Relaxed structures: Hf2Si

In Hf2Si, every Hf atom was replaced by Zr, Nb or Ta. Each began in the structure of Hf2Si, and the atoms and the lattice relaxed within its symmetry.

Hf2Si (P63/mmc), relaxed in r2SCAN (our DFT code):
{"group": "P6_3/mmc", "cell": {"a": 4.719, "c": 5.66}, "sites": [["Hf", "2a", 0, 0, 0], ["Hf", "2c", "1/3", "2/3", 0.25], ["Si", "2d", "1/3", "2/3", 0.75]]}

Hf2Si (P63/mmc), relaxed in PBEsol (our DFT code):
{"group": "P6_3/mmc", "cell": {"a": 4.691, "c": 5.619}, "sites": [["Hf", "2a", 0, 0, 0], ["Hf", "2c", "1/3", "2/3", 0.25], ["Si", "2d", "1/3", "2/3", 0.75]]}

Hf2Si (P63/mmc), relaxed in LDA (GPAW):
{"group": "P6_3/mmc", "cell": {"a": 4.66, "c": 5.565}, "sites": [["Hf", "2a", 0, 0, 0], ["Hf", "2c", "1/3", "2/3", 0.25], ["Si", "2d", "1/3", "2/3", 0.75]]}

Hf2Si (P63/mmc), relaxed in vdW-DF3-opt2 (Quantum ESPRESSO):
{"group": "P6_3/mmc", "cell": {"a": 4.723, "c": 5.649}, "sites": [["Hf", "2a", 0, 0, 0], ["Hf", "2c", "1/3", "2/3", 0.25], ["Si", "2d", "1/3", "2/3", 0.75]]}

Zr2Si (P63/mmc), relaxed in LDA (GPAW):
{"group": "P6_3/mmc", "cell": {"a": 4.717, "c": 5.583}, "sites": [["Si", "2d", "1/3", "2/3", 0.75], ["Zr", "2a", 0, 0, 0], ["Zr", "2c", "1/3", "2/3", 0.25]]}

Zr2Si (P63/mmc), relaxed in vdW-DF3-opt2 (Quantum ESPRESSO):
{"group": "P6_3/mmc", "cell": {"a": 4.785, "c": 5.684}, "sites": [["Si", "2d", "1/3", "2/3", 0.75], ["Zr", "2a", 0, 0, 0], ["Zr", "2c", "1/3", "2/3", 0.25]]}

Nb2Si (P63/mmc), unstable to distortion according to a learned potential, relaxed in r2SCAN (our DFT code):
{"group": "P6_3/mmc", "cell": {"a": 4.572, "c": 5.377}, "sites": [["Nb", "2a", 0, 0, 0], ["Nb", "2c", "1/3", "2/3", 0.25], ["Si", "2d", "1/3", "2/3", 0.75]]}

Nb2Si (P63/mmc), unstable to distortion according to a learned potential, relaxed in PBEsol (our DFT code):
{"group": "P6_3/mmc", "cell": {"a": 4.54, "c": 5.343}, "sites": [["Nb", "2a", 0, 0, 0], ["Nb", "2c", "1/3", "2/3", 0.25], ["Si", "2d", "1/3", "2/3", 0.75]]}

Nb2Si (P63/mmc), unstable to distortion according to a learned potential, relaxed in LDA (GPAW):
{"group": "P6_3/mmc", "cell": {"a": 4.508, "c": 5.3}, "sites": [["Nb", "2a", 0, 0, 0], ["Nb", "2c", "1/3", "2/3", 0.25], ["Si", "2d", "1/3", "2/3", 0.75]]}

Nb2Si (P63/mmc), unstable to distortion according to a learned potential, relaxed in vdW-DF3-opt2 (Quantum ESPRESSO):
{"group": "P6_3/mmc", "cell": {"a": 4.568, "c": 5.375}, "sites": [["Nb", "2a", 0, 0, 0], ["Nb", "2c", "1/3", "2/3", 0.25], ["Si", "2d", "1/3", "2/3", 0.75]]}

Ta2Si (P63/mmc), unstable to distortion according to a learned potential, relaxed in r2SCAN (our DFT code):
{"group": "P6_3/mmc", "cell": {"a": 4.556, "c": 5.377}, "sites": [["Si", "2d", "1/3", "2/3", 0.75], ["Ta", "2a", 0, 0, 0], ["Ta", "2c", "1/3", "2/3", 0.25]]}

Ta2Si (P63/mmc), unstable to distortion according to a learned potential, relaxed in PBEsol (our DFT code):
{"group": "P6_3/mmc", "cell": {"a": 4.534, "c": 5.359}, "sites": [["Si", "2d", "1/3", "2/3", 0.75], ["Ta", "2a", 0, 0, 0], ["Ta", "2c", "1/3", "2/3", 0.25]]}

Ta2Si (P63/mmc), unstable to distortion according to a learned potential, relaxed in LDA (GPAW):
{"group": "P6_3/mmc", "cell": {"a": 4.503, "c": 5.321}, "sites": [["Si", "2d", "1/3", "2/3", 0.75], ["Ta", "2a", 0, 0, 0], ["Ta", "2c", "1/3", "2/3", 0.25]]}

Ta2Si (P63/mmc), unstable to distortion according to a learned potential, relaxed in vdW-DF3-opt2 (Quantum ESPRESSO):
{"group": "P6_3/mmc", "cell": {"a": 4.562, "c": 5.388}, "sites": [["Si", "2d", "1/3", "2/3", 0.75], ["Ta", "2a", 0, 0, 0], ["Ta", "2c", "1/3", "2/3", 0.25]]}

Nb2Si (P63/mmc), held on the lattice of Hf2Si, relaxed in r2SCAN (our DFT code):
{"group": "P6_3/mmc", "cell": {"a": 4.719, "c": 5.66}, "sites": [["Nb", "2a", 0, 0, 0], ["Nb", "2c", "1/3", "2/3", 0.25], ["Si", "2d", "1/3", "2/3", 0.75]]}

Nb2Si (P63/mmc), held on the lattice of Hf2Si, relaxed in PBEsol (our DFT code):
{"group": "P6_3/mmc", "cell": {"a": 4.691, "c": 5.619}, "sites": [["Nb", "2a", 0, 0, 0], ["Nb", "2c", "1/3", "2/3", 0.25], ["Si", "2d", "1/3", "2/3", 0.75]]}

Nb2Si (P63/mmc), held on the lattice of Hf2Si, relaxed in LDA (GPAW):
{"group": "P6_3/mmc", "cell": {"a": 4.66, "c": 5.566}, "sites": [["Nb", "2a", 0, 0, 0], ["Nb", "2c", "1/3", "2/3", 0.25], ["Si", "2d", "1/3", "2/3", 0.75]]}

Nb2Si (P63/mmc), held on the lattice of Hf2Si, relaxed in vdW-DF3-opt2 (Quantum ESPRESSO):
{"group": "P6_3/mmc", "cell": {"a": 4.723, "c": 5.649}, "sites": [["Nb", "2a", 0, 0, 0], ["Nb", "2c", "1/3", "2/3", 0.25], ["Si", "2d", "1/3", "2/3", 0.75]]}
